Relaxed structures from a DFT study of Mg on Si's site next to N on O's site in SiO2 (P3221)

They can include metastable forms, forms that only their symmetry keeps from distorting, and reference structures, such as a clean host or a free molecule. Many lattices were held, and may come from another functional. Learned potentials proposed many of the starting structures, and made any amorphous part.

A supercell with the defect (1 Mg, 1 N, 95 O and 47 Si atoms, charge +2, net moment 1 μB), relaxed in HSE06:
144
Lattice="-12.2981 4.2602 0 -2.4596 -12.7805 0 7.3788 4.2602 10.8321" pbc="T T T"
Si -3.671 -6.231 0.008
Si -10.979 -1.994 0.015
Si -6.091 -1.98 0.002
Si -1.157 -1.997 0.006
Si -8.478 -6.326 0.06
Mg -12.391 -4.471 0.096
Si -8.486 2.226 0.072
O -11.717 -6.107 0.532
O -4.7 -10.211 0.616
O -6.971 -6.104 0.585
O -2.176 -5.989 0.591
O -4.633 -1.755 0.641
O -11.996 2.527 0.643
O -9.579 -1.772 0.715
O -7.057 2.499 0.71
O -2.234 -10.889 0.911
O -12.124 -2.626 1.034
O -4.56 -6.761 1.24
O -7.099 -2.496 1.156
O -2.167 -2.502 1.154
O -9.551 1.747 1.155
O -4.627 1.71 1.179
O -9.341 -6.834 1.319
Si -3.699 -10.737 1.742
Si -10.888 -6.593 1.783
Si -6.047 -6.536 1.835
Si -1.236 -6.465 1.8
Si -3.623 -2.243 1.8
Si -11.001 2.025 1.81
Si -8.527 -2.286 1.853
Si -6.054 1.976 1.871
O -1.689 -7.89 2.392
O -11.513 0.624 2.419
O -1.653 0.637 2.383
O -11.438 -7.962 2.458
O -6.55 -7.906 2.513
O -9.06 -3.669 2.467
O -4.141 -3.614 2.468
O -6.611 0.606 2.5
O -3.494 -9.681 2.923
O -1.063 -5.373 2.936
O -3.534 -1.106 2.943
O -10.91 -5.458 2.966
O -6.031 -5.372 2.955
O -8.477 -1.162 2.999
O 1.389 -1.134 2.975
O -5.964 3.096 3.018
Si -2.594 -8.529 3.588
Si -10.01 -4.302 3.617
Si -5.088 -4.243 3.61
Si -0.125 -4.235 3.603
Si -7.566 -0.004 3.649
Si -2.588 0.03 3.571
Si -9.947 4.26 3.614
Si -7.517 -8.517 3.652
O -3.554 -7.397 4.21
O -10.982 -3.149 4.205
O -1.075 -3.109 4.24
O -3.506 1.181 4.225
O 1.402 1.153 4.227
O -8.47 -7.381 4.274
O -6.011 -3.11 4.29
O -8.527 1.129 4.265
O -1.648 -9.129 4.737
O 0.801 -4.889 4.741
O -1.645 -0.588 4.727
O -9.085 -4.873 4.812
O -4.149 -4.89 4.761
O -6.648 -0.611 4.832
O -9.064 3.632 4.815
O -4.152 3.652 4.847
Si -8.568 -6.265 5.427
Si -3.61 -6.276 5.366
Si 1.302 -6.287 5.367
Si -6.102 -1.991 5.443
Si -1.13 -1.967 5.376
Si -8.572 2.235 5.441
Si -3.625 2.247 5.433
Si 1.323 2.264 5.394
O -2.155 -6.052 6.006
O -9.512 -1.835 5.961
O 0.309 -1.739 6.045
O -7.099 -6.01 6.067
O -4.641 -1.709 6.077
O -7.105 2.402 6.09
O -2.182 2.489 6.1
O 2.768 2.502 6.057
O -2.156 -2.457 6.538
O -4.603 -6.754 6.562
O 0.32 -6.73 6.57
O -7.06 -2.501 6.644
O 2.74 -2.519 6.621
O -4.629 1.689 6.579
O 0.298 1.792 6.555
O -7.08 5.998 6.605
Si -6.085 -6.578 7.156
Si -1.148 -6.514 7.183
Si -8.568 -2.289 7.179
Si -3.582 -2.154 7.182
Si 1.276 -2.248 7.234
Si -6.077 1.955 7.234
Si -1.133 2.049 7.236
Si 3.751 1.984 7.228
O -1.64 -7.89 7.858
O 3.229 -7.906 7.87
O 0.73 -3.622 7.872
O -4.133 -3.53 7.89
O 3.22 0.608 7.872
O -4.121 4.86 7.863
O -6.547 0.601 8.012
O -1.63 0.698 7.973
O -1.176 -5.363 8.32
O 3.711 -5.361 8.289
O -5.938 -5.435 8.361
O -3.495 -1.094 8.384
O 1.32 -1.122 8.387
O -6.001 3.102 8.371
O 3.819 3.1 8.392
O -1.086 3.186 8.381
Si -4.729 -4.578 8.852
Si 2.291 -8.537 9.024
Si -0.221 -4.257 9.006
Si 4.617 -4.259 8.984
Si 2.257 0.021 9.025
Si -5.08 4.248 9.01
Si -0.118 4.298 9.024
Si -2.5 -0.038 9.083
O -1.047 5.48 9.645
O 1.349 -7.405 9.671
O -1.162 -3.136 9.678
O 3.762 -3.107 9.684
O 1.334 1.183 9.651
O -5.974 5.386 9.69
O -3.594 0.958 9.838
O -4.115 3.588 10.141
O -4.081 -4.862 10.238
O 0.678 -4.92 10.166
O -6.808 -0.763 10.229
O 3.171 -0.603 10.208
O 5.713 3.636 10.171
O 0.762 3.678 10.219
O -1.614 -0.661 10.257
N -7.041 -2.194 10.446
Si 1.228 -6.279 10.812
